Relaxed structures: amorphous Ti49Ge15Te36 oxide

A learned potential made each cell by melting and quenching, and DFT then relaxed it at 0 K.

A cell of the glass, with its volume free (Ge5O66Te12Ti16), relaxed in r2SCAN+rVV10:
99
Lattice="11.07 0 0 0 11.07 0 0 0 11.07" pbc="T T T"
O 8.247 0.534 0.02
O 10.76 1.925 0.03
O 7.915 5.52 0.184
O 3.286 2.219 0.412
Te 9.367 4.375 0.459
Ti 0.049 7.313 0.836
Ge 4.548 3.326 1
O 5.387 6.368 1.023
O 1.251 8.818 0.961
O 6.655 9.858 1.048
Ti 5.904 8.107 1.339
O 10.444 5.607 1.435
Ti 1.024 1.086 1.451
O 3.503 4.558 1.688
O 4.28 8.801 1.654
O 5.711 2.431 1.886
O 10.568 0.315 2.146
Te 8.753 10.618 2.179
O 2.279 0.032 2.257
O 10.168 8.108 2.435
O 1.012 2.457 2.643
Ge 3.645 10.092 2.668
O 7.801 1.053 2.784
O 2.126 6.755 2.825
O 6.971 7.791 2.824
O 4.905 0.17 3.128
O 6.679 4.913 3.275
Te 2.488 4.965 3.259
Ti 6.046 1.488 3.416
Te 7.865 6.344 3.704
O 9.058 10.166 4.039
Ti 10.245 8.721 4.089
O 3.413 9.146 4.107
Te 10.806 2.155 4.154
O 3.984 5.528 4.232
O 5.241 2.983 4.36
Ti 2.214 7.773 4.545
O 0.865 8.96 4.62
Ti 5.575 4.671 4.789
O 0.449 0.591 4.951
O 0.793 3.2 5.247
O 9.565 4.697 5.196
O 0.991 6.295 5.189
O 6.736 6.531 5.228
O 9.507 7.489 5.214
O 6.431 0.752 5.272
O 8.892 1.957 5.66
Ti 10.582 6.217 6.122
O 3.143 7.631 6.125
O 7.024 4.149 6.157
Te 7.813 0.649 6.491
O 2.838 4.12 6.477
Ti 0.93 0.191 6.711
O 5.019 5.445 6.696
Te 4.041 9.206 6.721
O 2.424 10.149 6.7
Te 4.329 1.839 6.768
Te 8.849 3.941 6.795
O 2.46 1.628 7.087
Ge 6.754 5.924 7.108
Ti 1.235 3.212 7.151
O 11.028 4.647 7.317
O 8.586 5.848 7.267
O 10.822 10.041 7.357
O 0.165 1.719 7.562
O 6.348 7.589 7.646
O 4.709 0.293 7.719
O 7.082 1.889 7.747
Ti 3.641 4.91 7.848
O 10.981 7.051 7.86
O 4.595 3.12 8.235
O 2.387 6.406 8.29
O 8.745 8.634 8.437
O 4.016 8.704 8.551
Ti 10.52 8.666 8.605
O 1.859 4.003 8.824
O 6.707 4.91 8.753
Ge 7.105 8.468 8.935
Ti 0.689 5.463 9.042
O 6.687 10.158 9.137
Ti 6.565 3.059 9.236
O 1.425 8.875 9.235
O 4.451 6.002 9.499
Te 3.064 7.429 9.774
Te 9.593 1.147 9.877
O 10.297 4.724 9.92
Te 3.653 1.023 9.993
O 8.206 2.889 9.972
O 5.65 1.585 10.139
O 10.456 10.365 10.117
O 6.588 7.731 10.446
O 10.25 7.839 10.519
Ti 6.131 5.805 10.564
O 1.351 6.347 10.601
Ge 1.014 9.825 10.651
Ti 6.404 10.958 10.718
O 1.798 0.326 10.765
O 5.543 3.983 10.782
O 4.445 10.673 10.91

A cell of the glass, with its volume free (Ge5O66Te12Ti16), relaxed in r2SCAN+rVV10:
99
Lattice="11.1735 0 0 0 11.1735 0 0 0 11.1735" pbc="T T T"
Ti 0.594 11.019 0.012
O 7.528 8.031 0.11
O 1.552 4.583 0.301
O 10.344 0.806 0.766
O 4.893 7.581 0.785
Ti 6.918 6.41 0.929
O 5.56 10.815 1.168
O 1.663 11.171 1.327
Ti 8.264 1.451 1.431
O 8.569 5.704 1.418
O 0.889 2.76 1.733
O 3.242 5.897 1.78
O 8.206 10.831 1.819
Ti 2.234 4.374 2.098
Te 6.728 9.691 2.35
O 6.852 1.928 2.489
O 9.482 2.393 2.541
Te 11.115 1.394 2.657
O 6.087 6.293 2.65
Ti 4.479 6.993 2.693
O 3.475 3.261 2.795
Te 9.457 5.221 3.055
O 1.915 9.097 3.128
O 4.835 8.814 3.17
O 1.297 4.945 3.494
Te 3.144 10.506 3.464
O 7.967 4.435 3.801
O 9.26 6.954 3.801
O 6.318 10.805 3.848
Ge 6.274 1.53 4.095
O 4.501 1.196 4.369
O 0.433 2.392 4.356
Ge 3.931 2.874 4.443
O 3.791 6.474 4.451
O 7.125 8.552 4.459
O 10.284 9.305 4.507
O 1.658 0.047 4.557
O 5.652 3.349 4.628
Ti 0.849 9.248 4.688
Ti 0.863 4.124 5.078
O 1.244 7.47 5.097
Ti 8.794 8.145 5.121
O 3.647 9.675 5.144
O 10.358 4.678 5.246
Ti 5.493 9.188 5.229
Te 6.781 5.11 5.385
O 7.284 1.485 5.542
O 2.628 2.949 5.551
Ti 1.027 1.433 6.027
Te 2.811 6.961 5.978
O 7.911 6.736 6.206
O 8.508 10.183 6.157
O 10.692 0.67 6.343
O 1.966 5.286 6.321
O 7.987 4.056 6.419
O 5.33 7.913 6.495
O 0.926 9.689 6.545
Ge 7.322 0.165 6.675
O 5.86 10.35 6.688
O 0.484 3.169 6.834
O 9.749 8.127 6.842
O 5.514 4.965 6.934
Ti 9.736 4.012 7.046
Ti 10.201 10.043 7
O 2.144 0.727 7.535
O 9.941 5.599 7.766
Ge 8.717 6.923 7.869
Ti 1.904 4.472 8.141
O 3.684 9.468 8.105
Ti 1.98 9.916 8.088
Ti 5.405 8.735 8.191
O 7.587 0.612 8.337
O 7.445 8.467 8.395
O 9.361 2.843 8.505
O 1.084 8.322 8.64
O 2.997 3.116 8.731
O 10.093 10.309 8.683
O 6.463 3.089 8.828
Te 5.895 4.894 8.826
O 7.541 5.787 8.786
O 2.59 5.899 8.856
Ge 7.912 2.146 9.136
Ti 2.617 1.433 9.209
O 0.446 4.237 9.209
O 4.861 7.391 9.288
O 9.51 7.626 9.487
O 5.836 9.965 9.717
O 1.865 10.722 9.743
Te 8.376 9.11 9.972
O 4.134 0.909 10.184
O 1.095 1.83 10.314
Te 0.589 7.593 10.267
Te 3.804 6.507 10.727
O 7.97 1.887 10.863
Te 0.165 3.422 10.896
O 2.453 7.855 10.931
Te 4.417 10.33 10.879
O 6.199 5.236 11.071
O 0.011 9.157 11.137

A cell of the glass, with its volume free (Ge5O68Te12Ti17), relaxed in r2SCAN+rVV10:
102
Lattice="10.945 0 0 0 10.945 0 0 0 10.945" pbc="T T T"
O 10.203 3.54 0.14
O 8.417 5.523 0.163
O 3.97 5.779 0.177
O 1.877 7.698 0.429
O 8.998 8.274 0.509
Te 5.712 6.426 0.592
O 0.052 9.838 0.873
O 3.79 2.692 1.047
O 7.675 2.751 0.973
O 1.753 4.411 1.017
Ti 6.192 9.818 0.988
Ti 5.594 2.745 1.094
O 8.111 10.622 1.064
Ti 8.959 4.052 1.325
Te 1.826 9.363 1.292
O 10.514 5.845 1.608
Ti 2.729 6.1 1.552
O 1.327 1.746 1.817
O 5.962 1.082 1.873
O 4.433 7.212 2.086
Ti 8.162 1.271 2.155
O 4.895 9.831 2.221
O 5.921 4.133 2.332
O 7.097 8.663 2.328
Ti 2.633 3.173 2.402
O 9.575 2.563 2.506
Ti 8.877 9.222 2.53
O 3.145 4.893 2.884
O 8.489 5.131 2.913
O 1.959 7.249 2.908
O 9.714 0.084 2.954
O 10.049 7.968 2.975
Ti 0.161 1.643 3.129
Ti 5.379 8.168 3.411
O 3.972 2.272 3.583
Ti 9.941 6.217 3.563
Ti 5.209 0.489 3.723
O 7.426 1.087 3.778
Ti 6.709 4.916 3.775
O 1.194 2.988 3.923
O 6.35 6.688 3.95
O 3.554 10.766 4.198
O 0.781 0.232 4.392
O 8.523 9.44 4.446
O 0.49 5.397 4.476
O 5.931 9.796 4.544
O 4.006 8.079 4.631
Te 2.529 6.884 4.669
O 7.626 3.695 4.865
Ti 9.744 10.785 5.009
O 9.672 1.738 5.115
O 5.202 4.473 5.06
O 9.098 6.581 5.079
O 1.287 8.21 5.192
Ge 2.282 0.18 5.328
Ti 4.147 2.709 5.34
O 5.613 1.508 5.352
Ti 7.847 2.069 5.464
O 2.852 4.161 5.566
Te 0.996 4.008 5.717
Ti 7.169 9.633 5.874
O 2.748 1.7 6.069
O 8.149 0.159 6.291
O 10.514 9.907 6.372
Ge 5.077 5.049 6.708
O 7.696 8.042 6.663
Ge 9.098 6.793 6.849
Ge 0.803 8.676 6.848
O 2.058 10.17 6.799
O 9.471 4.963 7.001
O 1.364 5.592 7.017
O 6.63 5.744 7.129
O 8.009 2.577 7.344
O 3.999 6.293 7.279
O 4.914 3.404 7.396
O 10.541 7.53 7.431
O 5.988 10.024 7.464
O 1.998 8.047 8.073
Te 10.534 0.743 8.342
O 10.55 2.863 8.384
Te 8.887 3.853 8.394
Te 6.59 7.234 8.403
Te 2.34 6.174 8.506
O 8.409 6.741 8.645
Te 6.799 0.122 8.806
O 4.047 1.209 8.796
O 1.438 0.98 8.883
Te 2.9 10.646 8.925
Ge 4.333 2.963 9.036
O 2.883 3.9 9.149
O 10.799 9.796 9.108
O 8.044 9.726 9.289
O 0.626 5.163 9.602
O 6.017 5.891 9.654
O 9.61 0.889 10.007
O 5.665 3.005 10.16
O 5.717 10.703 10.301
Te 1.071 3.503 10.396
Ti 9.604 9.941 10.468
O 2.635 10.447 10.847
Te 9.931 6.652 10.928
O 5.785 8.238 10.918

A cell of the glass, with its volume free (Ge5O66Te12Ti16), relaxed in r2SCAN+rVV10:
99
Lattice="11.0729 0 0 0 11.0729 0 0 0 11.0729" pbc="T T T"
O 1.857 1.191 0.031
O 6.821 2.166 0.039
Ti 9.087 10.381 0.005
Te 3.388 4.278 0.054
O 4.405 1.151 0.169
O 10.52 2.302 0.155
Ti 8.629 2.483 0.319
Ti 5.821 8.479 0.393
O 10.793 10.593 0.408
Ge 3.149 0.065 0.762
O 8.979 8.669 0.784
O 1.811 3.891 1.05
Ti 0.41 1.076 1.069
O 4.278 7.215 1.132
O 8.323 5.853 1.303
O 1.749 7.58 1.384
O 8.74 0.708 1.489
Ti 1.056 5.806 1.512
O 4.471 10.019 1.601
O 8.716 3.243 2.052
O 6.228 8.459 2.179
O 2.155 0.361 2.262
Ge 9.675 8.247 2.324
O 10.472 6.664 2.468
Ti 9.302 4.971 2.626
O 0.05 4.458 2.737
Ti 3.343 7.29 2.704
O 0.034 9.199 2.815
O 11.032 1.783 2.912
O 2.363 5.777 2.896
Te 5.754 10.177 3.114
Ti 8.793 1.474 3.236
O 8.405 8.459 3.52
O 2.783 8.945 3.481
Te 1.158 3.105 3.617
O 7.015 1.647 3.662
Te 6.402 6.107 3.711
Ge 2.662 10.896 3.877
O 4.358 0.186 3.985
O 8.394 5.387 4.067
O 4.563 6.785 4.128
O 5.927 4.323 4.21
O 9.234 11.035 4.22
Te 0.883 8.448 4.358
O 8.888 2.752 4.731
O 5.579 9.142 4.744
O 2.164 1.448 4.778
O 1.268 10.246 4.85
Ti 6.938 2.969 4.961
O 0.26 3.379 5.246
Te 8.623 9.526 5.225
O 10.26 8.509 5.259
O 6.747 6.746 5.476
Ti 5.003 7.929 6.041
O 5.775 2.255 6.288
Ti 9.678 3.618 6.269
Te 1.068 0.984 6.381
O 7.757 3.979 6.494
O 3.249 8.52 6.475
O 9.814 5.372 6.576
Ti 8.123 6.126 6.738
O 9.621 10.275 6.885
O 2.584 0.046 6.985
O 4.712 6.294 7.12
O 8.711 7.868 7.057
O 7.965 1.163 7.254
O 0.748 9.092 7.348
O 1.714 2.535 7.371
O 5.877 8.385 7.549
O 10.061 2.526 7.8
Te 3.718 4.765 7.793
O 2.172 5.764 7.824
Ge 10.089 8.707 7.903
Te 6.671 2.312 7.952
Te 2.499 9.405 7.988
Ti 9.46 0.506 8.298
O 7.245 5.989 8.294
O 0.243 0.562 8.496
O 10.544 7.165 8.71
O 5.744 0.852 8.813
Ti 5.722 7.019 8.835
O 0.218 4.491 8.854
Te 0.678 2.642 9.042
Ti 0.855 6.146 9.227
O 1.927 7.797 9.349
O 9.416 9.729 9.251
O 4.616 5.413 9.392
O 2.924 3.512 9.467
O 8.728 0.931 9.947
O 4.566 8.236 9.945
O 8.625 4.107 10.39
O 6.733 7.244 10.508
Ge 5.976 0.73 10.589
Te 8.884 5.97 10.562
O 2.322 5.855 10.802
Ti 2.87 7.951 10.912
O 2.61 9.731 10.945
O 10.827 5.894 11.027
O 6.697 10.226 10.983

A cell of the glass, with its volume free (Ge5O66Te12Ti16), relaxed in r2SCAN+rVV10:
99
Lattice="11.0219 0 0 0 11.0219 0 0 0 11.0219" pbc="T T T"
O 11.015 11.008 0.023
Ti 2.535 5.239 0.113
O 8.195 6.343 0.082
O 9.026 9.002 0.38
Ti 7.293 7.897 0.526
O 4.07 9.192 0.529
O 6.4 10.895 0.567
O 5.697 7.079 0.692
Te 10.962 7.252 0.73
Te 7.32 4.53 0.795
O 4.08 4.716 0.753
Te 9.23 10.801 0.827
Ti 3.845 2.72 0.943
O 2.089 3.324 1.064
O 3.888 0.848 1.335
O 1.324 6.036 1.375
O 1.165 8.778 1.444
O 7.497 2.717 1.663
Te 4.915 10.376 1.697
O 7.2 8.668 2.26
O 8.174 5.128 2.458
O 4.79 3.028 2.605
O 10.252 9.904 2.805
Te 4.131 6.624 2.853
O 2.565 10.145 3.173
Te 6.909 1.875 3.266
O 11.012 7.279 3.315
O 8.545 1.004 3.365
Ti 1.122 8.858 3.355
O 5.695 5.584 3.5
O 0.108 1.274 3.601
O 0.459 4.235 3.592
O 3.094 5.063 3.721
O 2.458 7.418 3.661
Ti 1.096 5.932 3.784
O 2.477 2.08 3.87
Ge 3.667 3.359 3.894
O 4.92 8.056 3.922
Ge 6.658 8.401 3.879
Ti 7.391 5.27 4.089
Te 10.038 10.978 4.364
O 7.167 3.376 4.48
O 7.647 7.137 4.558
Ti 2.503 0.134 4.671
O 4.429 0.337 4.671
Ti 0.68 2.781 4.675
O 6.825 9.941 4.723
O 0.737 9.875 4.832
O 4.462 3.167 5.459
O 0.915 6.167 5.599
O 10.128 2.818 5.662
O 8.729 5.341 5.686
O 1.234 1.11 5.855
O 6.585 1.292 5.867
O 1.801 3.657 5.936
Te 5.615 10.728 6.009
O 2.937 10.159 6.298
O 6.188 5.097 6.398
Ti 6.351 3.182 6.519
Ti 7.864 6.966 6.608
O 8.969 8.477 6.55
Ge 9.337 3.967 6.662
O 6.178 7.646 6.742
Ge 3.264 3.278 6.832
O 3.277 7.211 6.866
Te 1.634 6.202 7.32
Ti 5 6.274 7.3
O 10.318 10.86 7.313
O 7.923 3.192 7.361
O 3.552 4.886 7.464
Ti 1.03 0.728 7.605
O 1.04 8.023 7.556
Ti 2.644 9.013 7.63
O 2.957 1.774 7.714
O 5.189 2.831 7.862
O 7.539 10.248 7.989
O 10.19 4.573 8.066
Te 9.31 9.509 8.112
O 8.304 6.457 8.307
O 0.433 2.041 8.63
O 1.645 10.345 8.731
O 3.96 8.869 8.857
O 5.326 6.405 9.024
O 5.359 0.284 9.064
Ti 4.34 1.753 9.166
Ti 9.273 5.388 9.463
O 1.847 4.201 9.682
Ge 6.813 10.542 9.732
O 6.571 8.779 10.041
O 8.472 0.195 10.083
O 10.775 6.028 10.206
Ti 4.635 7.71 10.177
O 0.638 8.352 10.198
O 2.643 1.644 10.283
Te 1.013 2.661 10.415
O 3.043 6.832 10.402
O 5.031 2.654 10.555
O 8.634 3.946 10.577
Te 1.588 9.893 10.808

A cell of the glass, with its volume free (Ge5O68Te12Ti17), relaxed in r2SCAN+rVV10:
102
Lattice="11.2551 0 0 0 11.2551 0 0 0 11.2551" pbc="T T T"
O 1.833 6.293 0.013
Ti 5.7 7.547 0.057
O 6.517 9.259 0.242
O 4.077 1.104 0.287
Ge 0.093 6.596 0.254
O 4.443 5.932 0.651
O 8.993 2.084 0.759
O 6.89 3.775 0.809
Ti 0.426 9.993 0.764
Te 7.123 1.879 0.87
O 3.864 8.369 0.877
Te 4.018 10.453 0.939
O 2.165 10.624 0.912
O 9.988 10.858 0.911
O 0.423 8.26 0.97
O 0.38 1.786 1.117
Ge 3.006 6.847 1.159
O 4.235 3.412 1.59
Ti 5.477 4.668 1.601
O 10.188 6.398 1.63
Te 2.566 2.455 1.709
O 6.41 6.763 1.813
Te 10.245 1.032 2.137
O 1.639 3.95 2.394
Te 9.878 4.756 2.528
O 7.085 1.7 2.725
O 2.376 6.591 2.741
O 0.265 10.695 2.852
Te 7.375 7.835 3.004
O 5.918 9.05 3.154
O 8.358 5.548 3.272
O 5.68 4.615 3.381
O 4.19 0.151 3.699
O 2.59 9.515 3.687
O 11.048 5.058 3.951
O 2.986 2.659 4.145
O 0.253 2.302 4.174
Ti 4.429 9.416 4.218
O 8.341 11.237 4.185
Ti 1.228 3.801 4.266
Ti 0.994 9.984 4.367
Ti 6.977 4.82 4.543
Ge 2.493 6.932 4.459
Ti 7.31 1.603 4.629
O 6.866 6.947 4.624
O 7.997 3.273 4.763
O 4.006 7.694 4.806
O 5.576 2.091 4.919
O 1.067 7.901 4.918
Te 3.87 1.319 5.121
O 2.209 5.366 5.216
O 1.428 0.156 5.45
O 9.355 7.135 5.357
O 10.533 9.582 5.475
O 5.135 10.042 5.752
Ti 8.917 10.758 5.782
O 9.954 1.074 5.921
Ti 0.345 1.581 6.027
O 5.976 4.996 6.02
Ti 10.829 7.823 6.084
O 7.814 9.248 6.129
O 1.084 3.38 6.238
Ti 7.739 7.513 6.3
O 7.461 0.648 6.442
O 11.159 5.961 7.04
O 5.855 7.583 7.037
Ti 1.994 4.765 7.142
O 3.557 3.797 7.18
O 6.217 2.715 7.415
Ge 5.264 4.151 7.357
Ti 5.34 9.398 7.437
O 2.675 6.51 7.599
O 7.93 6.116 7.687
O 3.519 9.167 7.694
O 9.603 7.843 7.779
O 0.789 8.564 7.775
O 0.255 1.484 8.009
O 9.788 10.542 8.054
Ti 7.007 1.313 8.175
O 5.416 11.231 8.157
O 8.764 2.077 8.381
Te 9.823 5.981 8.396
Te 2.399 8.011 8.671
O 6.818 8.945 8.693
O 5.474 5.077 8.798
Ti 6.189 6.737 8.751
O 1.303 4.408 8.88
Te 10.048 0.892 9.096
Ti 10.481 9.076 9.119
Te 4.224 0.875 9.535
O 7.769 0.169 9.739
O 4.777 7.525 9.688
O 5.784 1.874 9.751
O 10.84 7.127 9.855
Ge 7.514 9.727 10.09
O 0.419 9.999 10.134
Te 0.625 3.359 10.279
O 9.11 9.042 10.309
O 4.227 10.277 10.271
O 7.04 6.757 10.41
O 2.314 3.19 11.118
O 10.985 4.751 11.171
